Relaxed point defects in GaAlAsP (R3m)

Each is one defect in a periodic cell, named by the atoms that it adds and removes. Nearby atoms may have rearranged, and its site needn't be the most stable one. Unless it was free, the lattice is the bulk crystal's, which may come from another functional.

One interstitial N atom (Al12As12Ga12NP12, charge -3), loosely relaxed in r2SCAN:
49
Lattice="-7.875 2.2733 -6.4316 -1.9688 -7.9566 -6.4316 -9.8438 1.1367 6.4316" pbc="T T T"
Ga -9.778 -5.643 -12.735
Al -9.831 -3.416 -9.671
As -11.8 -4.576 -8.878
As -7.846 -4.528 -8.854
As -9.865 -1.267 -8.672
Ga -3.985 -4.585 -6.5
Ga -15.731 -4.51 -6.421
Ga -11.795 -4.479 -6.428
Ga -7.876 -4.545 -6.389
Ga -9.853 -1.155 -6.286
P -13.749 -5.56 -5.739
P -9.847 -5.683 -5.646
P -5.915 -5.684 -5.586
P -15.737 -2.266 -5.632
P -11.823 -2.254 -5.572
P -7.88 -2.279 -5.587
P -9.818 1.152 -5.59
Al -3.537 -2.044 -3.415
Al -9.799 -5.655 -3.264
Al -5.875 -5.604 -3.22
Al -11.89 -2.297 -3.202
Al -7.789 -2.285 -3.222
Al -15.679 -2.233 -3.227
Al -13.844 1.086 -3.207
Al -9.944 1.078 -3.23
Al -5.901 1.152 -3.238
As -13.793 -3.635 -2.505
As -5.741 -3.315 -2.453
As -15.951 0.102 -2.508
As -7.836 -6.808 -2.443
As -9.814 -3.378 -2.444
As -7.891 0.026 -2.447
As -11.883 -0.035 -2.319
As -4.056 0.046 -2.242
Ga -15.809 -0.016 -0.07
Ga -9.802 -3.412 0.009
Ga -5.894 -3.405 -0.008
Ga -7.814 -0.016 0.003
Ga -3.959 0.002 0.145
Ga -11.823 -0.005 0.384
P -13.924 -1.215 0.683
P -9.722 -1.173 0.695
P -11.805 -4.487 0.825
P -15.698 2.255 0.827
P -5.9 -1.153 0.854
N -11.842 -0.019 2.392
Al -10.29 -0.891 3.012
Al -11.822 1.769 3.013
As -9.713 1.213 4.152

One interstitial N atom (Al12As12Ga12NP12, charge -1), loosely relaxed in r2SCAN:
49
Lattice="-7.875 2.2733 -6.4316 -1.9688 -7.9566 -6.4316 -9.8438 1.1367 6.4316" pbc="T T T"
Al -9.879 -3.388 -9.751
As -11.932 -4.391 -8.98
As -7.936 -4.551 -8.882
Ga -15.802 -4.582 -6.542
Ga -11.889 -4.548 -6.504
Ga -5.931 -1.202 -6.484
Ga -7.945 -4.575 -6.436
Ga -7.905 2.232 -6.44
Ga -9.816 -1.181 -6.347
Ga -13.893 -1.189 -6.162
P -5.93 -5.708 -5.83
P -9.919 -5.687 -5.678
P -11.829 -2.297 -5.658
P -9.884 1.117 -5.659
P -15.866 -2.355 -5.603
P -7.861 -2.327 -5.597
N -4.403 -3.215 -4.417
Al -5.269 -4.801 -3.78
Al -13.796 -5.785 -3.429
Al -9.806 -5.73 -3.288
Al -15.825 -2.294 -3.28
Al -11.801 -2.274 -3.325
Al -5.953 1.13 -3.326
Al -9.935 1.241 -3.292
Al -7.914 -2.238 -3.222
Al -13.815 1.266 -3.238
Al -4.048 -2.348 -2.86
As -13.794 -3.493 -2.734
As -7.713 -6.673 -2.537
As -15.767 0.002 -2.493
As -11.868 -0.008 -2.465
As -3.966 0.013 -2.47
As -7.96 0.068 -2.455
As -9.88 -3.428 -2.449
As -1.927 -3.419 -2.338
As -6.097 -3.319 -2.084
Ga -13.802 -3.621 -0.374
Ga -9.882 -3.441 -0.006
Ga -11.897 -0.137 -0.003
Ga -3.992 -0.056 0.011
Ga -7.922 -0.007 0.006
P -13.9 -1.451 0.51
P -11.868 -4.573 0.707
P -15.78 2.213 0.731
P -11.872 2.176 0.665
P -9.883 -1.172 0.764
P -5.964 -1.136 0.825
Al -9.873 -1.148 3.132
As -9.855 1.127 3.958

One interstitial N atom (Al12As12Ga12NP12, charge +1), loosely relaxed in r2SCAN:
49
Lattice="-7.875 2.2733 -6.4316 -1.9688 -7.9566 -6.4316 -9.8438 1.1367 6.4316" pbc="T T T"
Al -9.808 -3.46 -9.773
As -11.755 -4.635 -8.913
As -7.866 -4.583 -8.899
Ga -7.892 -4.568 -6.469
Ga -11.851 -4.543 -6.459
Ga -9.843 -1.141 -6.523
Ga -15.736 -4.471 -6.406
Ga -13.876 -1.094 -6.192
P -5.893 -5.743 -5.872
P -11.841 -2.251 -5.757
P -7.87 -2.28 -5.751
P -13.798 -5.688 -5.717
P -9.864 -5.648 -5.694
P -9.82 1.113 -5.743
P -15.859 -2.232 -5.573
Al -5.549 -5.573 -3.596
Al -3.875 -2.554 -3.461
Al -13.819 -5.787 -3.354
Al -11.977 -2.245 -3.394
Al -8.223 -2.202 -3.448
Al -9.818 1.082 -3.385
Al -9.86 -5.597 -3.332
Al -5.822 1.101 -3.348
Al -13.676 1.35 -3.283
N -5.157 -3.822 -3.167
Al -15.793 -2.197 -3.234
As -13.866 -3.479 -2.564
As -3.952 -0.243 -2.563
As -7.721 -6.433 -2.45
As -1.852 -3.459 -2.519
As -10.069 -3.35 -2.46
As -11.806 0.023 -2.521
As -7.82 -0.01 -2.47
As -15.651 0.125 -2.463
As -6.595 -3.49 -2.148
Ga -13.782 -3.412 -0.14
Ga -3.918 -0.072 -0.124
Ga -11.808 0.013 -0.073
Ga -11.801 -6.813 -0.043
Ga -9.912 -3.371 0.005
Ga -15.717 0.036 -0.016
Ga -7.896 0.033 -0.004
P -13.749 -1.155 0.635
P -11.852 -4.547 0.722
P -9.849 -1.102 0.728
P -15.729 2.306 0.719
P -5.909 -1.044 0.781
Al -9.78 -1.112 3.093
As -9.815 1.149 3.942

One interstitial N atom (Al12As12Ga12NP12, charge -2, atomic moments summing to 0.6 μB), loosely relaxed in r2SCAN:
49
Lattice="-7.875 2.2733 -6.4316 -1.9688 -7.9566 -6.4316 -9.8438 1.1367 6.4316" pbc="T T T"
Ga -9.798 -5.655 -12.731
Al -9.834 -3.421 -9.681
As -11.801 -4.562 -8.862
As -7.849 -4.529 -8.849
As -9.85 -1.261 -8.686
Ga -15.752 -4.501 -6.421
Ga -11.795 -4.484 -6.414
Ga -7.875 -4.545 -6.387
Ga -9.853 -1.151 -6.286
P -13.766 -5.559 -5.731
P -9.848 -5.682 -5.64
P -5.913 -5.679 -5.592
P -15.723 -2.257 -5.626
P -7.874 -2.279 -5.592
P -11.825 -2.25 -5.565
P -9.832 1.143 -5.57
Al -3.554 -2.054 -3.441
Al -9.812 -5.665 -3.268
Al -5.868 -5.598 -3.23
Al -11.873 -2.315 -3.191
Al -7.782 -2.283 -3.231
Al -15.68 -2.233 -3.224
Al -13.851 1.106 -3.192
Al -9.917 1.091 -3.201
Al -5.905 1.152 -3.247
As -13.788 -3.629 -2.51
As -15.946 0.103 -2.51
As -7.841 -6.792 -2.437
As -9.802 -3.395 -2.438
As -5.732 -3.31 -2.448
As -7.877 0.017 -2.43
As -11.878 -0.035 -2.315
As -4.044 0.052 -2.253
Ga -13.818 -3.461 -0.078
Ga -15.816 0.004 -0.077
Ga -9.808 -3.436 0.01
Ga -5.885 -3.394 0
Ga -7.818 -0.011 0.02
Ga -3.954 0 0.146
Ga -11.822 -0.005 0.333
P -13.932 -1.218 0.677
P -9.73 -1.188 0.703
P -11.809 -4.499 0.818
P -15.709 2.262 0.821
P -5.897 -1.153 0.865
N -11.844 -0.019 2.377
Al -10.27 -0.906 3.005
Al -11.826 1.793 3.005
As -9.737 1.2 4.153

One interstitial N atom (Al12As12Ga12NP12, atomic moments summing to 0.5 μB), loosely relaxed in r2SCAN:
49
Lattice="-7.875 2.2733 -6.4316 -1.9688 -7.9566 -6.4316 -9.8438 1.1367 6.4316" pbc="T T T"
Al -9.827 -3.435 -9.673
As -7.788 -4.567 -8.976
As -11.769 -4.585 -8.727
Ga -7.585 -4.563 -6.548
Ga -15.837 -4.523 -6.546
Ga -9.813 -1.159 -6.436
Ga -7.903 2.261 -6.4
Ga -11.952 -4.485 -6.21
P -9.378 -5.954 -6.009
P -13.918 -5.666 -5.671
P -5.734 -5.737 -5.66
P -15.714 -2.271 -5.722
P -7.841 -2.345 -5.724
P -11.81 -2.202 -5.647
P -9.837 1.109 -5.633
N -10.556 -5.254 -5.098
Al -7.859 -2.364 -3.366
Al -15.685 -2.274 -3.365
Al -5.89 1.106 -3.35
Al -13.842 -5.686 -3.299
Al -5.872 -5.742 -3.278
Al -10.11 -5.508 -3.332
Al -3.918 -2.298 -3.315
Al -11.809 -2.194 -3.285
Al -9.839 1.133 -3.261
Al -13.822 1.188 -3.332
As -8.015 -6.719 -2.604
As -7.855 -0.086 -2.579
As -13.739 -3.408 -2.458
As -5.878 -3.45 -2.486
As -1.942 -3.413 -2.456
As -15.743 -0.012 -2.481
As -9.858 -3.32 -2.387
As -3.959 -0.032 -2.446
As -11.85 0.074 -2.441
Ga -7.817 -0.211 -0.157
Ga -13.669 -3.425 0
Ga -5.876 -3.431 -0.044
Ga -15.735 -0.024 -0.024
Ga -11.819 0.026 0.001
Ga -3.912 -0.048 -0.003
Ga -9.818 -3.386 0.052
P -5.87 -1.208 0.735
P -15.77 2.255 0.717
P -11.751 -4.566 0.811
P -13.758 -1.149 0.753
P -9.831 -1.098 0.76
Al -9.826 -1.115 3.132
As -9.921 1.131 4.028
